Relaxed structures: P4/nmm BaHBr(001) on Fm-3m PbSe(100)

1 cell of BaHBr(001) on 1 of PbSe(100), with [010] along [011]; the film is strained by −3.8% and −3.8% in the plane and +5.1% along its normal. The learned potential PET-MAD placed the film on the substrate, for up to three pairs of terminations. DFT then relaxed up to 6 Å on each side of the interface, with the rest of the substrate held and the rest of the film rigid, and the same atoms of each slab alone.

The interface (6 Ba, 6 Br, 6 H, 8 Pb and 8 Se atoms), relaxed in r2SCAN+rVV10:
34
Lattice="4.3452 0 0 0 4.3452 0 0 0 60.48" pbc="T T F"
Pb 2.167 2.171 7.649
Se 4.343 4.338 7.628
Pb 4.342 0 10.526
Se 2.168 2.169 10.533
Se 0 0 13.735
Pb 2.173 2.173 13.735
Pb 0 0 16.807
Se 2.173 2.173 16.807
Se 0 0 19.88
Pb 2.173 2.173 19.88
Pb 0 0 22.953
Se 2.173 2.173 22.953
Se 0.004 4.338 26.026
Pb 2.18 2.162 26.132
Pb 0.015 0.003 28.959
Se 2.184 2.127 29.193
Br 0.033 4.298 32.099
Ba 2.206 2.126 33.153
H 0.031 2.125 34.666
H 2.208 4.294 34.664
Ba 0.035 4.3 36.163
Br 2.209 2.125 37.358
Br 0.037 4.298 39.64
Ba 2.21 2.125 40.836
H 0.038 2.124 42.355
H 2.206 4.298 42.354
Ba 0.036 4.297 43.872
Br 2.209 2.125 45.069
Br 0.037 4.298 47.352
Ba 2.207 2.127 48.542
H 0.036 2.123 50.055
H 2.207 4.298 50.055
Ba 0.037 4.3 51.558
Br 2.21 2.128 52.852

The strained slab of P4/nmm BaHBr(001) alone (6 Ba, 6 Br and 6 H atoms), relaxed in r2SCAN+rVV10:
18
Lattice="4.3452 0 0 0 4.3452 0 0 0 34.56" pbc="T T F"
Br 0.036 4.299 6.813
Ba 2.21 2.127 8.069
H 0.036 2.126 9.583
H 2.209 4.298 9.583
Ba 0.036 4.299 11.091
Br 2.209 2.125 12.282
Br 0.037 4.298 14.565
Ba 2.21 2.125 15.761
H 0.038 2.124 17.28
H 2.206 4.298 17.278
Ba 0.036 4.297 18.797
Br 2.209 2.125 19.994
Br 0.037 4.298 22.276
Ba 2.207 2.127 23.467
H 0.036 2.123 24.98
H 2.207 4.298 24.979
Ba 0.037 4.3 26.483
Br 2.21 2.128 27.777
